Relaxed point defects in Cd3Se2S (Cmc21)

Each is one defect in a periodic cell, named by the atoms that it adds and removes. Nearby atoms may have rearranged, and its site needn't be the most stable one. Unless it was free, the lattice is the bulk crystal's, which may come from another functional.

One S vacancy (Cd24S7Se16, charge +2), relaxed in r2SCAN+rVV10:
47
Lattice="0 -7.3722 6.9364 0 -7.3722 -6.9364 12.7809 0 0" pbc="T T T"
Se 4.295 -6.204 -4.463
Se 8.488 -6.207 -4.464
Se 2.168 -9.785 -4.42
S 6.39 -9.845 -4.419
Se 10.615 -9.787 -4.416
Cd 4.376 -8.658 -3.493
Cd 8.405 -8.66 -3.495
Cd 6.392 -4.898 -3.514
Cd 2.588 -4.662 -3.363
Cd 10.192 -4.662 -3.359
Cd 0.001 -9.098 -3.259
Se 2.183 -12.253 -0.969
Se 10.603 -12.256 -0.96
S 6.386 -4.885 -0.983
Se 4.297 -1.268 -0.959
Se 8.485 -1.266 -0.961
S 6.391 -12.25 -0.931
S -0.001 -8.582 -0.852
Se 4.304 -8.608 -0.892
Se 8.475 -8.607 -0.894
Se 2.112 -4.943 -0.858
Se 10.659 -4.937 -0.851
S 0.001 -1.26 -0.912
Cd 0.004 -13.557 -0.677
Cd 4.362 -13.525 -0.173
Cd 8.419 -13.523 -0.174
Cd 2.107 -9.774 -0.101
Cd 10.671 -9.773 -0.1
Cd 4.376 -6.112 -0.09
Cd 8.396 -6.112 -0.09
Cd 2.108 -2.407 -0.118
Cd 10.672 -2.4 -0.113
Cd 6.39 -9.925 0.037
Cd 12.774 -6.218 0.045
Cd 6.392 -2.554 -0.007
Se 2.119 -9.751 2.528
Se 10.671 -9.752 2.528
Se 4.329 -6.118 2.531
Se 8.456 -6.117 2.531
S 6.395 -9.897 2.557
S 0 -6.143 2.585
Cd 4.379 -8.597 3.343
Cd 8.411 -8.597 3.34
Cd 2.137 -4.944 3.294
Cd 10.645 -4.945 3.304
Cd 0.004 -8.524 3.487
Cd 6.392 -4.796 3.485

One S vacancy (Cd24S7Se16, charge -2), relaxed in r2SCAN+rVV10:
47
Lattice="0 -7.3722 6.9364 0 -7.3722 -6.9364 12.7809 0 0" pbc="T T T"
S 6.335 -9.889 -4.386
Se 1.835 -9.57 -4.438
Se 4.223 -6.095 -4.393
Se 8.511 -6.109 -4.369
Se 10.696 -9.763 -4.304
Cd 1.545 -5.311 -4.17
Cd 4.201 -8.644 -3.68
Cd 8.418 -8.631 -3.581
Cd 6.366 -4.849 -3.486
Cd 12.453 -7.83 -3.423
Cd 11.029 -5.451 -3.429
Se 2.009 -4.923 -1.24
Se 2.266 -12.22 -1.104
Se 4.299 -8.601 -0.996
Se 4.253 -1.255 -0.951
S 6.468 -12.273 -0.942
S 0.008 -8.563 -0.885
Se 8.566 -8.632 -0.892
S 6.397 -4.907 -0.921
Se 8.504 -1.232 -0.912
S 12.776 -1.06 -0.899
Se 10.891 -12.387 -0.809
Se 10.653 -4.849 -0.799
Cd 4.198 -6.053 -0.259
Cd 1.984 -2.48 -0.159
Cd 4.366 -13.471 -0.101
Cd 8.578 -13.445 -0.088
Cd 2.079 -9.781 -0.1
Cd 6.401 -9.89 -0.026
Cd 10.789 -9.865 0.001
Cd 0.025 -6.183 0.022
Cd 8.478 -6.114 -0.033
Cd 6.383 -2.53 -0.009
Cd 10.762 -2.343 -0.017
Cd 0.387 -13.544 0.399
Se 4.227 -6.128 2.422
Se 2.066 -9.944 2.549
S 6.386 -9.832 2.533
S 0.042 -6.166 2.566
Se 8.576 -6.182 2.631
Se 10.741 -10.11 2.662
Cd 2.071 -4.739 3.229
Cd 4.241 -8.657 3.317
Cd 8.562 -8.761 3.36
Cd 6.371 -4.921 3.434
Cd 12.765 -8.561 3.475
Cd 10.794 -4.905 3.466

One S vacancy (Cd24S7Se16, charge -1, atomic moments summing to 0.5 μB), relaxed in r2SCAN+rVV10:
47
Lattice="0 -7.3722 6.9364 0 -7.3722 -6.9364 12.7809 0 0" pbc="T T T"
S 6.353 -9.891 -4.396
Se 1.899 -9.633 -4.411
Se 4.182 -6.095 -4.387
Se 8.557 -6.11 -4.361
Se 10.737 -9.72 -4.327
Cd 1.56 -5.279 -3.98
Cd 4.242 -8.641 -3.654
Cd 8.429 -8.642 -3.587
Cd 12.624 -7.892 -3.555
Cd 11.057 -5.32 -3.551
Cd 6.368 -4.86 -3.488
Se 2.034 -4.928 -1.19
Se 2.178 -12.25 -0.975
Se 4.289 -8.613 -0.975
S 12.778 -8.512 -0.987
Se 4.252 -1.263 -0.957
S 6.443 -12.289 -0.942
Se 8.54 -8.634 -0.908
S 6.392 -4.917 -0.927
Se 10.684 -4.89 -0.899
Se 8.511 -1.244 -0.926
S -0.001 -1.077 -0.858
Se 10.847 -12.356 -0.8
Cd 4.224 -6.074 -0.209
Cd 4.354 -13.49 -0.1
Cd 8.545 -13.467 -0.084
Cd 10.784 -9.805 -0.053
Cd 2.043 -9.741 -0.118
Cd 8.489 -6.112 -0.072
Cd 2.01 -2.477 -0.139
Cd 6.394 -9.911 -0.019
Cd 0.031 -6.18 0.038
Cd 6.383 -2.538 -0.02
Cd 10.749 -2.389 -0.049
Cd 0.244 -13.542 0.404
Se 2.027 -9.961 2.535
S 6.387 -9.846 2.536
Se 4.21 -6.141 2.471
Se 10.75 -10.038 2.612
S 0.026 -6.164 2.575
Se 8.593 -6.153 2.597
Cd 4.233 -8.692 3.312
Cd 8.547 -8.727 3.348
Cd 2.053 -4.8 3.33
Cd 6.38 -4.925 3.43
Cd 12.773 -8.541 3.514
Cd 10.795 -4.876 3.467

One Se vacancy (Cd24S8Se15, charge +2), relaxed in r2SCAN+rVV10:
47
Lattice="0 -7.3722 6.9364 0 -7.3722 -6.9364 12.7809 0 0" pbc="T T T"
S 6.404 -9.858 -4.363
Se 2.113 -9.84 -4.354
Se 10.655 -9.818 -4.361
Se 4.333 -6.159 -4.406
S 12.743 -6.211 -4.436
Se 8.493 -6.143 -4.404
Cd 2.073 -4.961 -4.246
Cd 10.692 -4.936 -3.659
Cd 4.347 -8.656 -3.577
Cd 8.453 -8.621 -3.546
Cd 12.761 -8.551 -3.468
Cd 6.427 -4.803 -3.51
Se 10.732 -4.856 -1.004
S 6.412 -4.845 -0.968
Se 8.493 -1.26 -0.967
Se 2.109 -12.327 -0.88
S 6.419 -12.267 -0.941
Se 10.604 -12.301 -0.945
Se 4.261 -8.674 -0.942
S 0.015 -8.614 -0.936
Se 8.5 -8.568 -0.919
Se 4.343 -1.273 -0.944
S 12.724 -1.219 -0.929
Cd 8.516 -6.042 -0.177
Cd 12.681 -13.575 -0.063
Cd 4.39 -13.492 -0.142
Cd 8.436 -13.532 -0.097
Cd 10.678 -9.822 -0.14
Cd 6.433 -9.931 -0.022
Cd 2.057 -9.806 -0.043
Cd 10.657 -2.398 -0.029
Cd 4.833 -6.403 0.087
Cd 6.447 -2.532 0.071
Cd 2.081 -1.86 0.082
Cd 12.291 -6.49 0.199
S 6.395 -9.838 2.509
Se 10.652 -9.81 2.499
Se 8.491 -6.134 2.466
Se 2.105 -9.769 2.604
S 12.755 -6.173 2.6
Se 4.273 -6.112 2.583
Cd 8.453 -8.618 3.333
Cd 4.367 -8.637 3.354
Cd 2.044 -4.971 3.398
Cd 10.65 -4.944 3.372
Cd 12.712 -8.555 3.484
Cd 6.438 -4.838 3.478

One Se vacancy (Cd24S8Se15, charge -2), relaxed in r2SCAN+rVV10:
47
Lattice="0 -7.3722 6.9364 0 -7.3722 -6.9364 12.7809 0 0" pbc="T T T"
Se 4.416 -6.196 -4.561
S 6.405 -9.875 -4.466
Se 2.128 -9.822 -4.378
Se 10.744 -9.789 -4.353
Se 8.589 -6.119 -4.434
S 0.218 -6.082 -4.242
Cd 4.345 -8.646 -3.569
Cd 8.464 -8.649 -3.61
Cd 10.828 -4.959 -3.555
Cd 6.432 -4.854 -3.498
Cd 0.091 -8.463 -3.351
Cd 2.422 -5.031 -3.034
S 6.341 -12.291 -1.048
S 6.322 -4.906 -0.956
Se 3.968 -1.492 -0.977
Se 2.158 -12.3 -0.901
Se 8.5 -8.652 -0.942
Se 4.259 -8.526 -0.915
Se 10.625 -4.953 -0.91
Se 8.439 -1.203 -0.927
Se 10.779 -12.234 -0.831
S 0.1 -8.273 -0.796
Cd 3.804 -5.79 -0.76
S 0.009 -1.242 -0.836
Cd 4.335 -13.713 -0.239
Cd 8.47 -13.394 -0.165
Cd 2.058 -9.765 -0.073
Cd 10.841 -9.639 -0.103
Cd 8.384 -6.118 -0.127
Cd 6.247 -2.504 -0.108
Cd 10.667 -2.431 -0.107
Cd 6.321 -9.922 -0.045
Cd 1.642 -3.208 -0.047
Cd 0.11 -13.633 0.139
Cd 0.338 -5.644 0.059
Se 4.183 -6.147 2.204
S 6.355 -9.835 2.515
Se 8.521 -6.103 2.545
Se 2.079 -10.003 2.596
Se 10.684 -9.804 2.555
S 0.01 -6.22 2.616
Cd 4.216 -8.588 3.307
Cd 8.442 -8.631 3.341
Cd 6.253 -4.913 3.309
Cd 2.102 -4.972 3.387
Cd 10.769 -4.943 3.437
Cd 0.058 -8.565 3.557

One Se vacancy (Cd24S8Se15, charge -1, atomic moments summing to 0.5 μB), relaxed in r2SCAN+rVV10:
47
Lattice="0 -7.3722 6.9364 0 -7.3722 -6.9364 12.7809 0 0" pbc="T T T"
Se 2.1 -9.877 -4.49
S 6.39 -9.864 -4.446
Se 10.71 -9.788 -4.372
Se 4.325 -6.168 -4.423
Se 8.563 -6.101 -4.432
S 0.193 -6.106 -4.232
Cd 4.292 -8.69 -3.598
Cd 8.45 -8.625 -3.603
Cd 10.804 -4.945 -3.561
Cd 6.423 -4.834 -3.489
Cd 0.077 -8.518 -3.408
Cd 2.303 -5.008 -3.022
S 6.313 -12.272 -0.994
Se 2.134 -12.307 -0.896
Se 10.792 -12.276 -0.863
Se 8.502 -8.635 -0.939
Se 4.203 -8.503 -0.941
S 6.292 -4.911 -0.943
Se 10.683 -4.94 -0.904
Se 4.031 -1.434 -0.945
S 0.068 -1.302 -0.862
Se 8.454 -1.199 -0.937
S 0.104 -8.339 -0.847
Cd 3.826 -5.809 -0.558
Cd 8.467 -13.385 -0.167
Cd 1.859 -3.156 -0.213
Cd 4.302 -13.644 -0.127
Cd 6.308 -9.872 -0.051
Cd 10.824 -9.685 -0.119
Cd 8.403 -6.104 -0.123
Cd 6.293 -2.512 -0.083
Cd 10.681 -2.408 -0.118
Cd 2.056 -9.793 -0.04
Cd 0.35 -5.787 -0.043
Cd 0.108 -13.678 0.139
Se 4.205 -6.138 2.25
S 6.352 -9.827 2.51
Se 10.688 -9.796 2.54
S 0.036 -6.188 2.529
Se 8.516 -6.092 2.544
Se 2.09 -9.978 2.632
Cd 4.246 -8.588 3.331
Cd 8.444 -8.623 3.33
Cd 2.107 -4.976 3.402
Cd 6.281 -4.89 3.363
Cd 10.778 -4.944 3.397
Cd 0.043 -8.527 3.522

One interstitial S atom (Cd24S9Se16, charge -2), relaxed in r2SCAN+rVV10:
49
Lattice="0 -7.3722 6.9364 0 -7.3722 -6.9364 12.7809 0 0" pbc="T T T"
S 6.398 -7.551 -5.494
Se 2.195 -9.69 -4.365
Se 10.59 -9.694 -4.36
S 0.003 -6.108 -4.429
Se 3.987 -5.865 -4.183
Se 8.813 -5.862 -4.182
Cd 4.601 -8.55 -3.794
Cd 8.187 -8.549 -3.794
Cd 6.4 -4.924 -3.607
Cd 0.002 -8.464 -3.511
Cd 1.85 -4.702 -3.428
Cd 10.945 -4.682 -3.434
Se 4.295 -8.545 -1.085
Se 8.488 -8.544 -1.086
Se 4.207 -1.303 -1.07
Se 8.576 -1.302 -1.075
S 0.002 -8.562 -0.963
S 6.393 -4.775 -1.007
Se 2.239 -12.325 -0.922
S 6.395 -12.268 -0.874
Se 10.551 -12.323 -0.917
S -0.001 -1.095 -0.891
Se 2.05 -4.885 -0.805
Se 10.74 -4.88 -0.81
Cd 6.392 -9.857 -0.153
Cd 2.121 -9.79 -0.232
Cd 10.662 -9.787 -0.23
Cd 4.377 -6.053 -0.206
Cd 8.414 -6.048 -0.213
Cd 2.044 -2.356 -0.067
Cd 10.734 -2.354 -0.062
Cd 0.006 -13.419 -0.043
Cd 4.45 -13.623 0.124
Cd 8.342 -13.621 0.125
Cd 0.001 -6.259 0.102
Cd 6.393 -2.444 0.157
S 6.388 -9.881 2.407
Se 1.958 -9.689 2.422
Se 10.821 -9.667 2.424
Se 4.204 -6.263 2.443
Se 8.574 -6.257 2.437
S 0.001 -5.953 2.618
S 6.392 -3.045 2.713
Cd 4.275 -8.773 3.259
Cd 8.496 -8.766 3.255
Cd 2.179 -4.837 3.371
Cd 10.599 -4.843 3.375
Cd 0.008 -8.295 3.522
Cd 6.387 -5.323 3.594

One interstitial S atom (Cd24S9Se16, charge -1, atomic moments summing to 0.7 μB), loosely relaxed in r2SCAN+rVV10:
49
Lattice="0 -7.3722 6.9364 0 -7.3722 -6.9364 12.7809 0 0" pbc="T T T"
S 6.369 -7.647 -5.44
Se 2.165 -9.702 -4.387
Se 10.612 -9.708 -4.377
S 0.011 -6.108 -4.425
Se 4.063 -5.858 -4.229
Se 8.749 -5.871 -4.22
Cd 4.479 -8.535 -3.712
Cd 8.292 -8.53 -3.712
Cd 12.777 -8.46 -3.498
Cd 6.409 -4.826 -3.535
Cd 1.886 -4.713 -3.477
Cd 10.918 -4.707 -3.477
Se 4.206 -1.305 -1.067
Se 8.561 -1.304 -1.052
S -0.001 -8.569 -0.96
Se 4.297 -8.573 -1.037
Se 8.489 -8.574 -1.037
S 6.396 -4.834 -0.975
Se 2.213 -12.327 -0.92
S 6.391 -12.3 -0.886
Se 10.566 -12.33 -0.91
Se 2.058 -4.901 -0.853
Se 10.735 -4.894 -0.852
S 12.776 -1.119 -0.902
Cd 2.099 -9.798 -0.212
Cd 10.684 -9.802 -0.202
Cd 4.342 -6.075 -0.19
Cd 8.453 -6.073 -0.196
Cd 6.394 -9.886 -0.112
Cd 2.033 -2.383 -0.089
Cd 10.738 -2.38 -0.078
Cd 0.001 -13.461 -0.034
Cd 6.379 -2.493 0.038
Cd 4.4 -13.621 0.068
Cd 8.369 -13.621 0.087
Cd 0.002 -6.256 0.08
S 6.393 -9.832 2.435
Se 1.991 -9.68 2.434
Se 10.795 -9.671 2.444
Se 4.223 -6.19 2.46
Se 8.582 -6.2 2.454
S 0.008 -5.98 2.597
S 6.393 -2.902 2.647
Cd 4.28 -8.705 3.256
Cd 8.5 -8.707 3.27
Cd 2.145 -4.837 3.381
Cd 10.649 -4.842 3.391
Cd 0.008 -8.321 3.512
Cd 6.41 -5.237 3.555

One interstitial Se atom (Cd24S8Se17, charge -2), loosely relaxed in r2SCAN+rVV10:
49
Lattice="0 -7.3722 6.9364 0 -7.3722 -6.9364 12.7809 0 0" pbc="T T T"
Se 6.389 -7.53 -5.403
S 0.007 -6.134 -4.39
Se 2.181 -9.727 -4.33
Se 10.61 -9.731 -4.327
Se 3.91 -5.881 -4.13
Se 8.883 -5.885 -4.137
Cd 4.562 -8.618 -3.715
Cd 8.229 -8.612 -3.719
Cd 6.398 -5.033 -3.619
Cd 0.004 -8.481 -3.466
Cd 1.812 -4.685 -3.368
Cd 10.981 -4.678 -3.385
Se 4.294 -8.578 -1.028
Se 8.485 -8.575 -1.029
S 6.392 -4.827 -1.011
Se 4.218 -1.304 -1.034
Se 8.558 -1.302 -1.033
Se 2.208 -12.323 -0.909
Se 10.578 -12.318 -0.898
S -0.001 -8.56 -0.923
S 6.39 -12.301 -0.848
Se 10.735 -4.888 -0.765
S 12.777 -1.116 -0.846
Se 2.047 -4.891 -0.75
Cd 2.105 -9.797 -0.184
Cd 10.672 -9.789 -0.177
Cd 4.371 -6.074 -0.179
Cd 8.416 -6.07 -0.178
Cd 6.391 -9.898 -0.106
Cd 0.003 -13.448 0.007
Cd 2.059 -2.357 -0.034
Cd 10.714 -2.36 -0.03
Cd 12.776 -6.261 0.147
Cd 4.376 -13.584 0.157
Cd 8.406 -13.581 0.153
Cd 6.389 -2.517 0.169
S 6.388 -9.955 2.448
Se 1.946 -9.688 2.464
Se 10.829 -9.673 2.47
Se 4.212 -6.321 2.469
Se 8.578 -6.316 2.469
S 0.003 -5.968 2.658
S 6.398 -3.102 2.728
Cd 4.286 -8.832 3.3
Cd 8.483 -8.826 3.301
Cd 2.2 -4.879 3.379
Cd 10.59 -4.88 3.391
Cd 0.004 -8.298 3.572
Cd 6.394 -5.372 3.623

One interstitial Se atom (Cd24S8Se17, charge -1, atomic moments summing to 0.7 μB), loosely relaxed in r2SCAN+rVV10:
49
Lattice="0 -7.3722 6.9364 0 -7.3722 -6.9364 12.7809 0 0" pbc="T T T"
Se 6.159 -7.517 -5.319
Se 2.146 -9.742 -4.379
S 0.054 -6.156 -4.395
Se 10.611 -9.727 -4.327
Se 8.811 -5.945 -4.169
Se 4.057 -5.804 -4.226
Cd 8.261 -8.589 -3.65
Cd 4.462 -8.689 -3.647
Cd 6.455 -4.857 -3.521
Cd 12.773 -8.499 -3.448
Cd 10.961 -4.773 -3.426
Cd 1.852 -4.699 -3.421
Se 4.204 -1.321 -1.059
Se 4.296 -8.602 -1.002
Se 8.505 -8.589 -0.986
S 6.415 -4.854 -0.957
Se 2.14 -12.318 -0.94
S 6.376 -12.302 -0.869
Se 10.566 -12.33 -0.876
S 12.769 -8.574 -0.914
Se 8.488 -1.287 -0.923
S 12.754 -1.149 -0.869
Se 2.075 -4.931 -0.818
Se 10.729 -4.891 -0.804
Cd 2.087 -9.804 -0.182
Cd 4.373 -6.1 -0.169
Cd 6.41 -9.906 -0.087
Cd 10.686 -9.813 -0.127
Cd 8.456 -6.093 -0.14
Cd 2.036 -2.398 -0.089
Cd 4.302 -13.561 -0.002
Cd 12.754 -13.499 0.001
Cd 10.698 -2.379 -0.025
Cd 8.367 -13.559 0.142
Cd 12.775 -6.258 0.112
Cd 6.325 -2.545 0.149
S 6.43 -9.862 2.465
Se 1.994 -9.692 2.459
Se 10.802 -9.729 2.522
Se 8.653 -6.297 2.498
Se 4.265 -6.237 2.48
S 0.016 -6.007 2.625
S 6.476 -3.021 2.702
Cd 4.305 -8.753 3.275
Cd 8.515 -8.769 3.385
Cd 2.18 -4.885 3.353
Cd 10.66 -4.858 3.421
Cd 0.008 -8.339 3.546
Cd 6.486 -5.319 3.587

One interstitial Cd atom (Cd25S8Se16, charge +2), relaxed in r2SCAN+rVV10:
49
Lattice="0 -7.3722 6.9364 0 -7.3722 -6.9364 12.7809 0 0" pbc="T T T"
Cd 6.345 -7.471 -5.778
Se 4.296 -6.183 -4.455
Se 8.417 -6.193 -4.469
Se 2.066 -9.829 -4.437
S 6.381 -9.797 -4.428
Se 10.693 -9.831 -4.444
S 12.752 -6.21 -4.405
Cd 1.974 -4.927 -3.59
Cd 10.744 -4.929 -3.593
Cd 4.202 -8.723 -3.471
Cd 8.559 -8.719 -3.476
Cd 12.767 -8.556 -3.436
Cd 6.362 -4.792 -3.44
Se 1.937 -12.224 -0.982
Se 10.792 -12.237 -0.988
Se 2.126 -4.921 -0.97
Se 10.608 -4.928 -0.973
S 0.002 -1.254 -0.961
S 6.366 -12.289 -0.909
Se 4.27 -8.672 -0.877
Se 8.491 -8.681 -0.882
S 12.77 -8.539 -0.919
S 6.367 -5.113 -0.949
Se 8.418 -1.212 -0.858
Se 4.377 -1.205 -0.836
Cd 4.109 -13.317 -0.256
Cd 8.616 -13.332 -0.262
Cd 2.019 -9.752 -0.054
Cd 10.744 -9.765 -0.065
Cd 4.235 -6.183 -0.057
Cd 8.494 -6.192 -0.067
Cd 12.758 -6.168 -0.051
Cd 6.416 -2.836 -0.089
Cd 2.088 -2.422 -0.13
Cd 10.7 -2.428 -0.14
Cd 12.756 -13.688 0.011
Cd 6.378 -9.932 0.058
S 12.76 -6.213 2.48
Se 2.148 -9.812 2.577
S 6.378 -9.838 2.587
Se 10.62 -9.816 2.567
Se 4.247 -6.106 2.576
Se 8.487 -6.108 2.567
Cd 1.989 -4.953 3.311
Cd 10.743 -4.956 3.304
Cd 4.336 -8.597 3.414
Cd 8.431 -8.604 3.4
Cd 12.772 -8.548 3.443
Cd 6.369 -4.871 3.476

Cd in place of one S atom (Cd25S7Se16, charge +4), relaxed in r2SCAN+rVV10:
48
Lattice="0 -7.3722 6.9364 0 -7.3722 -6.9364 12.7809 0 0" pbc="T T T"
S 6.389 -9.869 -4.476
Se 10.552 -9.865 -4.46
Se 2.223 -9.842 -4.455
Se 4.298 -6.233 -4.492
Se 8.446 -6.227 -4.485
Cd 6.367 -4.879 -3.558
Cd 4.416 -8.675 -3.53
Cd 8.371 -8.676 -3.542
Cd 2.666 -4.568 -3.549
Cd 10.075 -4.553 -3.544
Cd 12.773 -9.288 -3.414
Cd 0.028 -6.135 -2.227
S 6.398 -12.305 -1.014
Se 8.449 -8.641 -0.953
S 0.006 -8.415 -0.981
Se 10.757 -5.015 -0.968
S 6.399 -4.868 -1.036
Se 4.295 -1.299 -1.021
Se 8.499 -1.291 -1.027
Se 4.333 -8.638 -0.941
Se 2.062 -5.007 -0.947
Se 2.191 -12.227 -0.836
Se 10.605 -12.222 -0.826
S 0.001 -1.255 -0.785
Cd 0.007 -13.534 -0.63
Cd 4.39 -13.564 -0.205
Cd 8.406 -13.558 -0.194
Cd 10.661 -9.698 -0.152
Cd 4.454 -6.174 -0.161
Cd 8.363 -6.169 -0.187
Cd 10.654 -2.411 -0.152
Cd 2.124 -9.71 -0.147
Cd 2.129 -2.398 -0.146
Cd 6.392 -10.01 -0.006
Cd 6.401 -2.547 -0.048
Cd 0.029 -6.207 0.626
Se 4.305 -6.113 2.444
Se 8.472 -6.11 2.423
S 6.383 -9.897 2.501
Se 2.071 -9.653 2.486
Se 10.691 -9.646 2.481
S -0.001 -6.1 3.014
Cd 4.392 -8.575 3.29
Cd 8.37 -8.568 3.284
Cd 6.393 -4.823 3.407
Cd 2.259 -4.915 3.464
Cd 10.513 -4.937 3.476
Cd 12.77 -8.598 3.647

Cd in place of one S atom (Cd25S7Se16, charge -2), relaxed in r2SCAN+rVV10:
48
Lattice="0 -7.3722 6.9364 0 -7.3722 -6.9364 12.7809 0 0" pbc="T T T"
Cd 12.271 -6.26 -4.693
Se 2.249 -9.895 -4.48
Se 4.297 -6.128 -4.461
S 6.52 -9.86 -4.38
Se 8.365 -6.066 -4.393
Se 11.02 -9.43 -4.275
Cd 4.425 -8.633 -3.656
Cd 8.607 -8.568 -3.619
Cd 6.309 -4.77 -3.483
Cd 1.893 -5.751 -3.363
Cd 10.573 -4.834 -3.311
Cd 0.645 -8.24 -3.101
Se 10.63 -12.264 -1.172
S 0.022 -1.277 -1.187
Se 2.209 -12.271 -1.143
Se 4.228 -8.635 -0.979
Se 8.483 -8.578 -0.959
Se 4.316 -1.251 -0.978
S 6.387 -12.225 -0.914
S 6.341 -4.868 -0.939
Se 8.518 -1.198 -0.867
Se 2.099 -4.896 -0.826
S 12.779 -8.665 -0.663
Se 10.605 -4.795 -0.643
Cd 0.079 -13.606 -0.304
Cd 4.312 -13.485 -0.159
Cd 2.046 -2.339 -0.163
Cd 8.507 -13.397 -0.093
Cd 10.628 -9.895 -0.075
Cd 4.297 -6.139 -0.114
Cd 8.391 -6.1 -0.078
Cd 2.103 -9.918 0.033
Cd 6.371 -9.85 -0.007
Cd 12.749 -6.221 0.024
Cd 6.409 -2.522 0.022
Cd 10.808 -2.24 0.03
S 6.365 -9.782 2.538
Se 4.351 -6.297 2.521
Se 8.518 -5.995 2.55
Se 2.051 -10.269 2.632
Se 10.475 -9.742 2.551
S 12.761 -6.193 2.571
Cd 10.762 -4.666 3.137
Cd 0.012 -8.682 3.218
Cd 2.142 -5.024 3.165
Cd 4.138 -8.828 3.313
Cd 8.373 -8.469 3.427
Cd 6.354 -4.844 3.493

Cd in place of one S atom (Cd25S7Se16, charge -4), loosely relaxed in r2SCAN+rVV10:
48
Lattice="0 -7.3722 6.9364 0 -7.3722 -6.9364 12.7809 0 0" pbc="T T T"
Cd 1.284 -6.712 -5.132
Se 8.72 -6.033 -4.369
S 6.397 -9.776 -4.341
Se 4.288 -5.997 -4.178
Cd 11.722 -5.447 -4.063
Se 2.141 -10.121 -4.023
Cd 8.563 -8.564 -3.698
Cd 4.227 -8.574 -3.566
Cd 6.552 -4.925 -3.452
Cd 12.736 -8.375 -3.429
Cd 1.623 -4.666 -3.287
Se 10.231 -12.081 -1.279
Se 10.751 -5.07 -1.278
Se 8.458 -8.57 -1.014
Se 8.455 -1.212 -0.955
S 6.246 -12.21 -0.867
Se 4.214 -8.547 -0.879
S 6.394 -4.845 -0.88
S -0.001 -8.588 -0.817
Se 4.223 -1.176 -0.792
Se 1.85 -12.498 -0.719
Se 2.129 -4.529 -0.641
Cd 10.697 -2.613 -0.344
Cd 8.552 -6.043 -0.235
Cd 2.039 -9.944 -0.111
Cd 10.669 -9.757 -0.067
Cd 0.091 -6.133 -0.064
Cd 4.236 -6.006 -0.09
Cd 8.324 -13.449 -0.022
Cd 6.361 -9.808 0.015
Cd 6.348 -2.486 0.041
Cd 4.206 -13.407 0.098
Cd 11.818 -13.69 0.184
Cd 1.816 -1.879 0.367
Se 10.682 -2.486 2.325
Se 8.438 -6.193 2.423
Se 10.608 -10.087 2.525
Se 2.252 -9.617 2.525
S 0.007 -6.223 2.492
S 6.432 -9.892 2.561
Se 4.438 -6.153 2.573
Cd 10.69 -4.975 3.087
Cd 8.543 -8.687 3.318
Cd 12.683 -8.653 3.261
Cd 4.451 -8.613 3.511
Cd 6.476 -4.768 3.527
Cd 2.141 -5.266 3.591
S 12.589 -8.518 5.787

Cd in place of one S atom (Cd25S7Se16, charge +1, atomic moments summing to 0.4 μB), relaxed in r2SCAN+rVV10:
48
Lattice="0 -7.3722 6.9364 0 -7.3722 -6.9364 12.7809 0 0" pbc="T T T"
Se 4.297 -6.171 -4.453
Cd 12.766 -6.158 -4.464
S 6.381 -9.863 -4.405
Se 10.654 -9.755 -4.413
Se 2.075 -9.728 -4.432
Se 8.506 -6.159 -4.447
Cd 4.332 -8.661 -3.556
Cd 8.418 -8.64 -3.547
Cd 6.406 -4.857 -3.507
Cd 2.401 -4.78 -3.393
Cd 10.473 -4.87 -3.327
Cd 12.745 -8.788 -3.23
Se 2.202 -12.258 -1.078
Se 10.672 -12.305 -1.015
S 6.387 -4.883 -0.975
S 12.773 -1.24 -1.031
S 6.404 -12.259 -0.921
Se 4.302 -8.607 -0.936
Se 8.495 -8.61 -0.923
Se 4.285 -1.26 -0.945
Se 8.476 -1.252 -0.938
S 12.778 -8.631 -0.765
Se 2.113 -4.93 -0.837
Se 10.62 -4.905 -0.754
Cd 0.085 -13.574 -0.277
Cd 4.334 -13.494 -0.176
Cd 8.478 -13.485 -0.172
Cd 10.652 -9.857 -0.093
Cd 2.137 -9.833 -0.115
Cd 4.37 -6.121 -0.106
Cd 8.381 -6.132 -0.062
Cd 2.05 -2.373 -0.141
Cd 10.709 -2.347 -0.119
Cd 6.397 -9.911 0.004
Cd 12.755 -6.231 -0.006
Cd 6.383 -2.547 0.002
S 6.383 -9.867 2.535
Se 10.647 -9.863 2.545
Se 2.111 -9.802 2.519
S 0.007 -6.146 2.524
Se 4.309 -6.128 2.517
Se 8.486 -6.138 2.56
Cd 2.102 -4.908 3.23
Cd 10.7 -4.924 3.279
Cd 4.342 -8.616 3.354
Cd 8.435 -8.637 3.361
Cd 12.749 -8.522 3.389
Cd 6.393 -4.833 3.488

Cd in place of one S atom (Cd25S7Se16, charge +3, atomic moments summing to 0.5 μB), relaxed in r2SCAN+rVV10:
48
Lattice="0 -7.3722 6.9364 0 -7.3722 -6.9364 12.7809 0 0" pbc="T T T"
Se 4.327 -6.205 -4.461
Se 8.458 -6.204 -4.461
S 6.387 -9.874 -4.445
Se 2.189 -9.83 -4.444
Se 10.59 -9.836 -4.439
Cd 2.47 -4.72 -3.569
Cd 10.308 -4.718 -3.556
Cd 4.388 -8.666 -3.538
Cd 8.388 -8.667 -3.544
Cd 6.392 -4.847 -3.511
Cd 12.78 -9.013 -3.441
Cd -0.001 -6.122 -2.526
S 6.393 -12.292 -0.985
S 6.393 -4.877 -0.989
Se 4.288 -1.284 -0.994
Se 8.494 -1.279 -0.994
Se 2.181 -12.229 -0.856
Se 4.316 -8.628 -0.935
Se 8.467 -8.63 -0.941
S 0.003 -8.417 -0.931
Se 2.044 -5.001 -0.918
Se 10.746 -5.001 -0.907
Se 10.61 -12.225 -0.848
S 0 -1.261 -0.835
Cd 0.005 -13.548 -0.61
Cd 4.376 -13.548 -0.172
Cd 8.413 -13.541 -0.171
Cd 2.095 -9.707 -0.139
Cd 10.69 -9.699 -0.137
Cd 8.389 -6.151 -0.149
Cd 4.399 -6.15 -0.146
Cd 2.119 -2.422 -0.142
Cd 10.66 -2.418 -0.137
Cd 6.392 -9.976 -0.006
Cd 6.393 -2.543 -0.025
Cd 0.013 -6.185 0.478
S 6.388 -9.88 2.509
Se 2.09 -9.725 2.499
Se 10.685 -9.724 2.5
Se 4.295 -6.125 2.473
Se 8.487 -6.126 2.472
S 0.001 -6.128 2.904
Cd 4.373 -8.601 3.312
Cd 8.401 -8.602 3.312
Cd 2.208 -4.922 3.436
Cd 10.572 -4.928 3.444
Cd 6.392 -4.838 3.428
Cd 12.778 -8.598 3.58
